Relaxed structures: I4/mmm WSi2(001) on Pm-3m RuAl(110)

6 cells of WSi2(001) on 5 of RuAl(110), with [120] along [1-1-2]; the film is strained by +4.0% and −2.0% in the plane and −0.1% along its normal. The learned potential PET-MAD placed the film on the substrate, for up to three pairs of terminations. DFT then relaxed up to 6 Å on each side of the interface, with the rest of the substrate held and the rest of the film rigid, and the same atoms of each slab alone.

The interface (30 Al, 30 Ru, 36 Si and 18 W atoms), relaxed in r2SCAN+rVV10:
114
Lattice="-5.9573 4.2124 0 -2.9786 -8.4249 0 0 0 35.84" pbc="T T F"
Ru -2.975 -6.321 6.614
Al -7.444 -4.215 6.648
Al -4.465 -4.215 6.648
Ru -5.954 -2.109 6.614
Ru -2.975 -2.109 6.614
Al -7.443 -0.003 6.648
Al -4.465 -0.003 6.648
Al -1.486 -0.003 6.648
Ru -5.954 2.103 6.614
Ru -2.975 2.103 6.614
Al -4.466 -6.323 8.686
Ru -5.955 -4.217 8.72
Ru -2.977 -4.217 8.72
Al -7.445 -2.11 8.686
Al -4.466 -2.11 8.686
Al -1.487 -2.11 8.686
Ru -5.955 -0.004 8.72
Ru -2.977 -0.004 8.72
Al -4.466 2.102 8.686
Ru -5.955 4.208 8.72
Ru -2.977 -6.32 10.789
Al -7.445 -4.214 10.805
Al -4.467 -4.214 10.805
Ru -5.956 -2.108 10.789
Ru -2.977 -2.108 10.789
Al -7.445 -0.002 10.805
Al -4.467 -0.002 10.805
Al -1.488 -0.002 10.805
Ru -5.956 2.105 10.789
Ru -2.977 2.105 10.789
Al -4.466 -6.321 12.831
Ru -5.956 -4.212 12.912
Ru -2.972 -4.208 12.921
Al -7.425 -2.112 12.877
Al -4.468 -2.11 12.906
Al -1.487 -2.108 12.906
Ru -5.956 -0.002 12.911
Ru -2.983 -0.01 12.92
Al -4.487 2.107 12.877
Ru -5.956 4.208 12.913
Ru -5.924 -6.33 14.923
Ru -3.01 -6.313 14.924
Al -7.446 -4.216 15.029
Al -4.508 -4.16 15.011
Ru -5.979 -2.063 15.036
Ru -2.978 -2.109 15.049
Al -1.447 -0.058 15.011
Ru -5.934 2.058 15.036
Al -1.508 -4.204 15.054
Al -4.447 -0.014 15.053
Al -4.469 -6.319 16.852
Al -7.656 -2.069 16.892
Al -4.257 2.06 16.888
Al -4.439 -2.079 16.994
Al -1.517 -2.14 16.994
Ru -3.159 -4.26 17.366
Ru -6.076 -3.947 17.397
Ru -2.795 0.043 17.363
Ru -5.838 3.932 17.412
Ru -5.956 -0.004 17.462
Si -6.509 -2.019 19.024
Si -5.392 2.014 19.025
Si -3.88 -7.567 19.063
Si -5.05 -5.067 19.062
Si -1.95 -3.533 19.115
Si -4 -0.683 19.114
W -7.44 -4.212 20.169
W -2.932 -5.589 20.328
W -4.428 -2.857 20.274
W -1.518 -1.356 20.271
W -3.018 1.376 20.327
W -5.953 -0.001 20.44
Si -3.69 -7.695 21.558
Si -5.236 -4.944 21.558
Si -2.236 -3.474 21.598
Si -6.696 -2.153 21.565
Si -3.711 -0.739 21.598
Si -5.21 2.151 21.565
Si -2.968 -5.607 22.891
Si -7.442 -4.212 22.878
Si -4.472 -2.813 22.892
Si -1.477 -1.399 22.892
Si -5.952 0 22.937
Si -2.98 1.395 22.891
W -3.719 -7.723 24.185
W -5.208 -4.914 24.185
W -2.229 -3.51 24.185
W -6.697 -2.106 24.185
W -3.719 -0.702 24.185
W -5.208 2.106 24.185
Si -2.974 -5.618 25.47
Si -7.442 -4.214 25.47
Si -4.464 -2.809 25.47
Si -1.485 -1.405 25.47
Si -5.953 -0.001 25.47
Si -2.974 1.403 25.47
Si -3.717 -7.725 26.772
Si -5.207 -4.917 26.772
Si -2.228 -3.513 26.772
Si -6.696 -2.109 26.772
Si -3.717 -0.704 26.772
Si -5.207 2.104 26.772
W -2.974 -5.618 28.024
W -7.442 -4.214 28.024
W -4.464 -2.81 28.024
W -1.485 -1.406 28.024
W -5.953 -0.002 28.024
W -2.974 1.402 28.024
Si -3.717 -7.726 29.283
Si -5.207 -4.918 29.283
Si -2.228 -3.514 29.283
Si -6.696 -2.109 29.283
Si -3.717 -0.705 29.283
Si -5.207 2.103 29.283

The strained slab of I4/mmm WSi2(001) alone (36 Si and 18 W atoms), relaxed in r2SCAN+rVV10:
54
Lattice="-5.9573 4.2124 0 -2.9786 -8.4249 0 0 0 24" pbc="T T F"
Si -3.721 -7.724 6.903
Si -5.21 -4.916 6.904
Si -2.231 -3.512 6.904
Si -6.699 -2.108 6.905
Si -3.721 -0.703 6.904
Si -5.21 2.105 6.905
W -2.977 -5.618 8.142
W -7.444 -4.213 8.142
W -4.466 -2.809 8.142
W -1.487 -1.405 8.142
W -5.955 -0.001 8.142
W -2.977 1.403 8.142
Si -3.721 -7.724 9.404
Si -5.21 -4.916 9.404
Si -2.231 -3.511 9.404
Si -6.699 -2.107 9.404
Si -3.721 -0.703 9.404
Si -5.21 2.105 9.404
Si -2.977 -5.617 10.704
Si -7.445 -4.212 10.704
Si -4.466 -2.808 10.704
Si -1.488 -1.404 10.704
Si -5.955 0 10.704
Si -2.977 1.404 10.704
W -3.721 -7.723 11.999
W -5.211 -4.914 11.999
W -2.232 -3.51 11.999
W -6.7 -2.106 11.999
W -3.721 -0.702 11.999
W -5.211 2.106 11.999
Si -2.977 -5.618 13.284
Si -7.445 -4.214 13.284
Si -4.467 -2.81 13.284
Si -1.488 -1.405 13.284
Si -5.956 -0.001 13.284
Si -2.977 1.403 13.284
Si -3.72 -7.725 14.585
Si -5.209 -4.917 14.585
Si -2.231 -3.513 14.585
Si -6.699 -2.109 14.585
Si -3.72 -0.705 14.585
Si -5.209 2.104 14.585
W -2.977 -5.618 15.837
W -7.445 -4.214 15.837
W -4.466 -2.81 15.837
W -1.488 -1.406 15.837
W -5.956 -0.002 15.837
W -2.977 1.402 15.837
Si -3.72 -7.726 17.097
Si -5.209 -4.918 17.097
Si -2.231 -3.514 17.097
Si -6.699 -2.11 17.097
Si -3.72 -0.706 17.097
Si -5.209 2.103 17.097
